Relaxed structures: amorphous Si31Sb15Te54

A learned potential made each cell by melting and quenching, and DFT then relaxed it at 0 K.

A cell of the glass, with its volume free (Sb14Si30Te52), relaxed in r2SCAN+rVV10:
96
Lattice="14.946 0 0 0 14.946 0 0 0 14.946" pbc="T T T"
Te 3.984 13.144 0.032
Te 3.438 6.853 0.113
Si 6.551 13.035 0.197
Te 9.879 0.381 0.364
Sb 7.099 0.583 0.701
Si 4.892 4.851 0.749
Te 11.994 4.862 0.652
Te 13.328 1.131 0.894
Si 3.229 3.285 1.389
Te 1.523 9.929 1.48
Si 14.759 11.77 1.673
Si 12.773 10.547 1.835
Te 8.555 4.308 1.94
Sb 0.786 0.232 2.044
Te 1.414 4.915 2.145
Te 10.467 11.474 2.124
Si 12.766 3.129 2.311
Si 6.911 9.761 2.316
Te 6.929 12.277 2.632
Si 6.264 5.034 2.697
Sb 0.042 7.912 2.882
Te 4.178 1.557 2.95
Te 4.763 8.874 3.366
Si 14.607 3.777 3.586
Te 8.537 8.302 3.637
Te 14.772 13.187 3.75
Si 6.351 7.007 4.034
Te 11.173 2.115 4.123
Te 12.932 9.482 4.104
Si 5.553 3.3 4.154
Si 9.141 3.635 4.297
Te 0.479 1.747 4.659
Te 13.262 5.541 4.828
Te 1.769 7.869 5.091
Te 7.452 2.058 5.279
Te 3.731 12.067 5.618
Te 9.579 5.645 5.85
Te 4.074 4.331 5.892
Sb 6.281 10.979 6.044
Sb 10.346 11.642 6.029
Si 5.741 6.208 6.193
Sb 14.383 7.607 6.599
Te 0.283 10.933 6.701
Te 11.957 13.772 6.826
Sb 11.877 3.494 7.102
Te 2.081 0.181 7.57
Si 7.592 5.854 7.588
Te 4.194 7.59 7.618
Te 7.492 12.902 7.771
Te 14.236 2.038 7.896
Si 3.279 12.942 7.93
Si 13.266 11.924 7.978
Si 5.834 9.417 8.092
Te 11.441 10.152 8.113
Te 8.205 8.379 8.174
Te 0.91 6.045 8.346
Te 10.204 1.77 8.785
Si 1.539 11.572 8.832
Si 5.316 13.412 9.042
Te 11.723 5.454 9.4
Te 5.446 0.962 9.477
Te 7.45 4.61 9.614
Si 2.94 1.021 9.798
Si 14.737 3.025 10.142
Si 14.225 5.296 10.097
Te 2.254 9.514 10.106
Si 4.737 9.94 10.146
Te 14.483 12.545 10.094
Te 2.312 3.381 10.378
Si 11.193 3.194 10.596
Te 10.376 12.412 10.962
Sb 8.553 14.597 11.221
Sb 8.736 7.955 11.32
Sb 7.989 10.873 11.275
Te 4.965 12.218 11.265
Te 5.425 7.903 11.526
Te 11.563 8.553 11.505
Te 2.125 14.537 11.719
Si 13.152 2.56 11.776
Te 12.496 0.187 12.217
Te 14.729 6.224 12.36
Te 9.62 3.386 12.544
Si 10.114 0.899 12.841
Sb 6.293 1.3 12.978
Si 3.847 0.294 13.521
Te 5.996 4.178 13.552
Si 10.915 9.335 13.8
Sb 14.093 3.849 13.913
Si 7.853 11.452 13.885
Sb 4.732 9.111 13.982
Sb 10.41 11.918 14.232
Te 2.271 2.125 14.316
Te 8.927 7.696 14.404
Te 0.219 13.188 14.639
Te 13.082 8.834 14.926
Si 7.165 9.458 14.939

A cell of the glass, with its volume free (Sb16Si31Te55), relaxed in r2SCAN+rVV10:
102
Lattice="15.1545 0 0 0 15.1545 0 0 0 15.1545" pbc="T T T"
Si 11.06 10.845 0.367
Si 12.904 9.317 0.504
Si 4.616 1.977 0.686
Sb 10.349 3.849 0.679
Si 0.742 1.593 0.759
Si 8.844 1.671 0.931
Si 5.463 5.831 0.927
Te 8.042 5.956 0.947
Si 4.159 9.674 1.231
Te 13.887 5.843 1.509
Si 13.842 1.838 1.906
Si 2.713 1.65 2.088
Te 6.657 2.135 2.205
Te 9.913 14.9 2.286
Te 4.977 13.55 2.366
Te 2.006 9.562 2.488
Te 6.288 10.279 2.501
Te 10.448 11.371 2.741
Sb 13.605 8.428 2.907
Si 13.8 3.927 3.087
Te 0.986 13.525 3.142
Te 4.842 6.27 3.318
Sb 10.675 8.57 3.264
Sb 12.664 15.012 3.27
Te 2.653 3.785 3.44
Si 3.088 14.874 3.439
Sb 7.187 7.794 3.568
Te 11.711 3.791 4.483
Si 0.408 3.725 4.611
Te 13.732 11.193 4.81
Sb 6.427 13.486 4.754
Sb 1.465 11.405 4.949
Te 1.488 7.29 5.158
Si 12.741 1.587 5.26
Te 8.737 1.444 5.442
Te 0.111 1.468 5.64
Te 3.638 0.647 5.797
Te 5.926 3.851 6.135
Te 10.466 8.809 6.061
Te 4.522 11.865 6.059
Te 6.229 8.243 6.267
Te 10.649 12.826 6.27
Si 0.546 5.291 6.369
Sb 8.335 11.145 6.497
Sb 13.476 9.243 6.837
Si 10.057 15.137 7.008
Si 8.073 3.1 7.231
Si 6.789 5.971 7.212
Sb 2.889 8.559 7.231
Si 3.208 13.703 7.282
Te 9.236 5.367 7.419
Te 13.451 5.652 7.44
Te 0.832 13.023 7.418
Te 12.24 1.009 7.642
Te 2.257 4.319 7.94
Te 6.908 13.722 8.02
Si 3.287 6.479 8.849
Te 0.665 9.32 8.849
Sb 12 10.623 8.95
Si 8.851 15.014 8.955
Si 7.923 10.567 9.192
Te 5.717 6.156 9.491
Te 8.172 2.167 9.601
Te 5.382 10.39 9.636
Si 3.76 14.166 9.583
Te 4.078 1.485 9.751
Sb 14.81 6.789 9.76
Sb 12.116 7.927 10.06
Si 5.629 12.855 10.071
Te 8.723 8.453 10.459
Te 10.437 13.872 10.522
Te 13.934 12.049 10.575
Si 8.836 11.942 10.943
Te 14.651 1.712 11.009
Te 2.644 6.806 11.278
Te 2.155 13.372 11.394
Sb 2.182 2.437 11.71
Te 11.697 3.867 11.866
Si 9.765 10.106 12.134
Te 6.917 12.991 12.226
Te 7.7 4.516 12.287
Si 11.972 9.23 12.275
Si 13.207 11.159 12.802
Sb 1.972 9.41 12.939
Si 2.469 0.166 12.989
Te 5.935 8.321 13.035
Si 13.643 2.747 13.068
Si 9.654 3.376 13.345
Sb 8.396 6.996 13.425
Te 8.799 0.976 13.639
Te 4.777 0.178 14.056
Te 12.263 7.453 14.064
Te 11.704 12.812 14.063
Te 0.557 3.651 14.336
Te 3.764 11.17 14.333
Te 8.837 10.095 14.535
Te 0.582 14.643 14.537
Te 4.327 4.149 14.604
Te 2.161 7.203 14.648
Te 14.895 10.695 14.72
Te 12.309 1.582 15.004
Si 4.618 7.765 15.109

A cell of the glass, with its volume free (Sb14Si31Te53), relaxed in r2SCAN+rVV10:
98
Lattice="15.042 0 0 0 15.042 0 0 0 15.042" pbc="T T T"
Si 9.685 4.823 0.166
Sb 0.964 2.636 0.466
Te 1.937 10.105 0.596
Sb 12.209 1.216 0.695
Te 5.551 2.974 0.881
Te 14.377 7.83 1.131
Si 14.913 11.578 1.077
Si 5.768 11.595 1.199
Te 11.365 13.09 1.221
Si 0.41 13.865 1.286
Te 10.139 8.324 1.499
Te 2.934 6.077 1.693
Sb 3.029 13.763 1.684
Te 13.229 3.77 1.819
Si 3.844 3.747 2.39
Te 6.129 13.797 2.463
Te 9.034 4.421 2.569
Si 0.448 6.003 2.713
Si 1.94 2.511 2.929
Te 5.858 9.99 3.193
Sb 14.043 15.025 3.21
Te 9.483 0.332 3.259
Te 14.056 10.79 3.317
Si 9.843 6.678 3.36
Sb 4.991 6.968 3.518
Si 12.636 12.848 3.462
Sb 8.46 12.741 3.819
Te 2.957 0.582 4.251
Te 5.062 4.018 4.593
Te 0.845 7.826 4.554
Sb 4.159 11.846 4.595
Te 11.905 6.606 4.841
Te 0.913 3.84 4.878
Te 8.167 7.461 5.111
Si 0.718 14.791 5.179
Te 12.219 2.327 5.303
Si 3.231 7.678 5.384
Te 11.375 12.123 5.512
Si 10.085 1.012 5.617
Te 1.021 12.406 5.882
Te 8.304 2.732 6.304
Si 3.084 3.943 6.252
Te 7.399 13.269 6.343
Si 10.048 6.583 6.571
Te 3.823 9.787 6.581
Si 3.439 6.083 7.119
Sb 10.005 13.98 7.273
Te 0.236 0.853 7.393
Si 9.805 4.395 7.495
Si 11.923 3.391 7.57
Te 5.898 5.8 7.579
Te 13.771 5.062 7.993
Te 3.451 2.241 8.054
Te 14.353 9.081 8.249
Si 0.83 13.513 8.172
Te 10.107 8.434 8.269
Sb 5.813 3.428 9.127
Te 2.976 12.687 9.103
Te 11.874 1.551 9.284
Te 2.286 6.687 9.281
Te 13.683 13.071 9.3
Si 12.311 8.219 9.499
Te 7.88 0.523 9.666
Te 9.021 4.637 9.902
Si 14.152 10.764 10.136
Te 6.14 7.949 10.243
Si 9.667 2.221 10.324
Sb 12.556 5.765 10.455
Te 7.909 11.852 10.828
Si 4.177 6.508 10.995
Sb 3.108 9.983 11.118
Te 11.95 10.094 11.164
Sb 4.278 13.972 11.532
Te 4.827 4.204 11.687
Si 8.084 14.18 11.837
Te 14.817 6.193 12.071
Te 0.57 10.643 12.173
Te 14.73 0.244 12.402
Si 10.142 1.981 12.596
Te 9.437 7.957 12.569
Si 6.945 8.511 12.571
Si 4.451 11.622 12.726
Te 10.472 14.512 12.712
Si 6.677 10.827 12.802
Te 12.457 2.959 13.04
Te 3.211 7.745 12.965
Sb 1.934 13.761 13.258
Te 6.456 14.858 13.554
Te 8.345 3.063 13.968
Sb 12.892 7.079 13.966
Te 6.313 7.156 14.62
Te 12.842 11.33 14.618
Te 3.219 0.971 14.701
Si 8.851 6.976 14.812
Si 14.602 0.511 14.903
Si 12.036 4.751 14.852
Te 7.91 11.247 14.95
Si 3.73 11.822 14.978

A cell of the glass, with its volume free (Sb16Si31Te55), relaxed in r2SCAN+rVV10:
102
Lattice="15.1257 0 0 0 15.1257 0 0 0 15.1257" pbc="T T T"
Sb 1.865 0.261 0.005
Sb 11.188 11.906 0.538
Si 13.484 0.599 0.618
Te 14.179 13.196 0.552
Te 5.912 7.121 0.737
Si 5.859 15.054 0.671
Si 11.224 0.569 1.065
Si 2.027 8.07 1.119
Te 10.813 3.051 1.19
Te 1.359 5.643 1.181
Si 8.314 2.976 1.613
Si 3.714 14.647 1.648
Te 9.851 8.185 1.803
Te 7.181 11.492 1.853
Te 3.017 12.204 1.909
Te 7.773 0.567 2.236
Sb 4.252 8.729 2.399
Te 14.657 1.776 2.482
Te 0.295 9.468 2.51
Te 11.01 14.503 3.272
Te 4.383 2.74 3.422
Te 8.002 4.727 3.423
Te 12.807 6.338 3.623
Si 1.478 5.967 3.684
Si 3.951 0.296 3.821
Sb 13.776 14.491 3.961
Si 14.951 7.568 4.123
Sb 9.393 9.738 4.083
Te 3.776 6.754 4.352
Te 5.872 13.877 4.449
Te 6.95 8.397 4.693
Si 6.407 3.4 4.831
Te 12.523 11.632 5.032
Te 1.08 3.947 5.107
Sb 13.383 4.223 5.377
Te 2.233 14.547 5.51
Te 3.527 10.493 5.588
Si 4.116 12.904 5.992
Te 7.587 1.569 6.13
Te 8.704 12.569 6.158
Te 10.966 1.115 6.402
Te 10.539 8.483 6.41
Sb 14.98 11.159 6.351
Te 13.733 0.577 6.496
Te 15.056 8.313 6.55
Si 5.766 9.648 6.547
Te 5.855 5.022 6.658
Sb 10.895 11.067 7.338
Si 6.893 11.47 7.536
Sb 9.908 4.775 7.698
Si 7.592 3.55 7.773
Te 13.383 5.602 7.899
Te 4.242 1.655 8.254
Te 5.084 13.036 8.319
Si 10.926 2.541 8.518
Te 5.099 8.084 8.456
Te 14.049 11.621 8.957
Te 13.3 3.13 9.217
Te 1.986 5 9.194
Te 0.58 0.196 9.422
Si 6.433 2.301 9.351
Te 8.073 10.74 9.608
Te 7.752 0.141 9.695
Sb 1.44 12.68 9.796
Si 3.359 3.095 10.15
Si 9.934 1.282 10.265
Te 9.997 5.981 10.271
Te 11.671 14.524 10.305
Te 0.61 8.579 10.411
Si 6.133 9.319 10.4
Te 5.573 3.884 11.137
Si 1.295 6.276 11.304
Te 4.227 10.679 11.365
Sb 1.897 1.47 11.636
Te 10.962 10.213 11.605
Te 3.905 14.565 11.597
Sb 12.568 7.632 11.91
Sb 11.429 4.216 12.011
Te 7.178 7.744 12.067
Te 9.25 2.4 12.399
Si 0.851 12.198 12.361
Te 14.557 5.364 12.654
Si 0.836 9.757 12.665
Si 12.331 14.608 12.727
Te 3.322 6.546 12.79
Te 7.492 12.27 12.979
Si 13.821 12.815 13.148
Te 13.617 1.575 13.421
Si 12.333 11.043 13.475
Si 2.626 13.427 13.475
Sb 5.881 1.453 13.642
Te 10.856 6.361 13.817
Si 4.404 10.004 13.789
Si 2.505 8.634 13.969
Te 13.882 9.069 14.111
Si 6.471 8.918 14.196
Sb 10.185 14.269 14.252
Te 3.364 2.533 14.353
Si 4.085 12.095 14.749
Te 6.929 3.816 14.85
Sb 8.706 10.214 14.982
Si 6.267 12.888 15.037

A cell of the glass, with its volume free (Sb14Si31Te53), relaxed in r2SCAN+rVV10:
98
Lattice="14.9491 0 0 0 14.9491 0 0 0 14.9491" pbc="T T T"
Te 13.671 1.2 0.234
Te 1.164 9.236 0.444
Si 7.659 6.454 0.513
Sb 5.474 14.027 0.734
Si 9.358 4.844 0.945
Te 11.793 5.602 0.854
Te 12.44 9.465 0.933
Te 9.442 0.923 1.008
Te 2.705 14.735 0.97
Sb 3.373 2.466 1.132
Te 14.692 12.852 1.255
Sb 6.319 1.807 1.368
Te 3.987 7.665 2.046
Si 13.092 11.357 2.472
Sb 6.192 5.631 2.592
Te 7.505 9.962 2.807
Sb 14.549 1.274 2.924
Te 0.325 5.782 3.154
Te 11.261 12.945 3.159
Te 8.824 4.255 3.292
Te 12.069 2.525 3.4
Sb 1.714 3.273 3.522
Te 10.878 7.904 3.462
Te 3.549 10.922 3.964
Te 6.78 13.786 4.093
Si 6.009 11.349 4.28
Te 14.341 10.371 4.469
Sb 5.889 7.399 4.891
Te 3.182 14.901 4.882
Sb 9.088 9.475 5.119
Si 10.553 11.718 5.235
Si 13.972 5.571 5.303
Te 6.313 2.603 5.389
Si 12.797 3.563 5.519
Te 3.393 6.129 5.516
Si 11.95 6.843 5.483
Si 12.507 10.745 6.166
Sb 0.896 13.537 6.317
Te 10.766 4.74 6.495
Si 7.304 13.37 6.539
Si 4.579 1.177 6.597
Sb 3.299 11.973 6.579
Te 6.651 10.899 6.72
Te 9.815 13.539 6.874
Te 13.895 1.827 6.985
Te 7.517 6.382 6.971
Si 6.281 4.24 7.338
Te 11.817 8.603 7.36
Si 4.059 4.842 7.551
Te 0.113 5.92 7.576
Te 2.808 2.64 7.691
Te 2.421 9.473 7.692
Te 13.188 12.41 7.975
Te 5.921 14.655 8.236
Si 12.826 2.861 9.047
Te 1.423 14.288 9.034
Sb 12.626 5.541 9.1
Te 10.545 1.701 9.245
Te 6.893 3.311 9.615
Te 3.714 6.015 9.749
Si 2.768 10.466 9.964
Te 13.991 10.747 10.071
Te 5.178 11.077 10.085
Si 1.183 12.116 10.349
Te 8.714 12.614 10.393
Si 4.793 3.994 10.846
Te 10.31 8.98 10.834
Te 14.002 1.865 11.075
Te 2.915 2.337 11.442
Si 11.548 1.483 11.547
Te 13.974 6.273 11.488
Te 9.932 5.135 11.638
Te 6.487 7.641 11.643
Te 1.83 8.788 11.594
Te 7.573 0.525 12.178
Si 8.365 9.13 12.442
Si 7.913 11.453 12.389
Si 5.646 11.854 12.434
Sb 11.565 7.191 12.725
Te 1.379 12.98 12.746
Te 11.523 14.2 12.664
Sb 5.006 14.328 12.852
Si 10.975 3.237 12.959
Si 5.508 4.162 13.081
Te 12.846 10.621 13.349
Si 3.318 3.524 13.667
Si 6.044 6.326 13.747
Si 3.094 9.064 13.78
Si 7.023 2.522 13.853
Te 1.968 5.615 13.919
Si 9.318 14.445 13.851
Sb 13.259 3.862 14.098
Si 0.158 11.274 14.239
Si 9.234 3.014 14.474
Te 4.809 10.736 14.536
Si 3.958 7.056 14.588
Te 8.7 12.21 14.717
Te 9.044 8.484 14.814

A cell of the glass, with its volume free (Sb16Si31Te55), relaxed in r2SCAN+rVV10:
102
Lattice="15.1135 0 0 0 15.1135 0 0 0 15.1135" pbc="T T T"
Te 7.684 11.032 0.085
Te 4.285 6.366 0.153
Si 6.852 6.361 0.207
Te 14.25 3.772 0.358
Te 10.616 2.037 0.542
Te 11.192 5.968 0.725
Te 12.511 10.431 0.676
Te 4.192 13.089 0.702
Te 14.002 14.585 0.947
Sb 5.093 10.386 0.959
Si 13.018 1.715 1.182
Sb 9.945 8.379 1.515
Te 2.974 2.626 1.673
Te 1.653 10.109 1.844
Te 6.961 0.905 1.982
Si 3.963 4.915 2.181
Si 14.325 9.59 2.257
Si 7.811 12.307 2.251
Te 10.161 13.287 2.32
Si 5.963 13.769 2.325
Te 7.412 7.384 2.461
Si 5.01 2.043 3.064
Te 13.875 7.293 3.168
Te 6.022 4.305 3.509
Te 2.453 6.386 3.567
Te 12.544 2.191 3.657
Si 11.531 8.13 3.668
Sb 13.323 14.452 3.918
Te 14.012 11.161 4.291
Sb 0.226 2.901 4.405
Si 10.171 11.894 4.446
Sb 7.799 10.844 4.454
Te 3.493 11.772 4.494
Si 5.139 13.696 4.518
Te 0.846 0.153 4.659
Si 11.703 10.173 4.853
Te 10.788 6.147 5.148
Te 4.337 0.873 5.218
Te 2.696 4.712 5.778
Si 6.866 12.881 5.837
Te 5.127 8.331 5.861
Te 0.911 8.637 6.195
Te 8.419 14.8 6.311
Si 10.374 13.194 6.387
Si 4.165 10.527 6.624
Te 9.21 7.91 6.67
Te 14.005 3.131 6.943
Te 12.547 14.218 6.943
Si 11.079 9.641 7.085
Sb 13.139 5.752 7.164
Te 9.791 3.425 7.436
Te 6.372 5.073 7.453
Te 0.973 12.535 7.472
Si 2.091 10.286 7.705
Sb 1.402 6.35 7.794
Te 5.761 11.966 7.978
Si 5.625 7.368 8.147
Te 9.611 11.452 8.078
Sb 3.438 14.188 8.317
Te 1.232 1.016 8.72
Te 5.79 1.16 8.709
Te 12.904 9.144 8.759
Si 8.272 4.642 9.066
Sb 11.667 4.4 9.335
Te 7.244 8.718 9.461
Te 3.525 7.13 9.557
Sb 9.68 6.732 9.818
Te 9.722 0.339 9.857
Sb 13.654 1.307 9.93
Sb 3.527 2.973 9.984
Sb 12.522 11.685 10.048
Te 1.987 10.009 10.205
Sb 0.374 12.362 10.385
Si 7.446 1.193 10.587
Si 7.596 3.477 11.021
Te 1.255 4.532 11.137
Sb 3.342 13.614 11.154
Te 5.418 4.573 11.561
Te 6.01 12.752 11.618
Si 3.376 1.049 11.847
Si 14.942 2.589 11.793
Te 13.065 5.832 12.086
Sb 14.336 8.927 12.142
Te 12.867 14.598 12.088
Si 10.558 0.572 12.208
Te 10.83 10.814 12.244
Si 9.359 6.366 12.404
Si 6.834 14.97 12.404
Si 8.984 4.094 12.857
Si 10.919 2.698 13.242
Si 13.214 3.51 13.164
Te 7.393 7.717 13.238
Te 1.251 1.071 13.252
Te 0.174 11.362 13.347
Te 4.038 9.885 13.508
Si 11.281 6.968 13.559
Si 12.173 9.158 13.561
Te 5.09 1.138 13.727
Te 8.92 14.393 13.72
Te 0.632 7.438 14.082
Si 1.719 9.655 14.464
Te 7.605 3.974 15.001
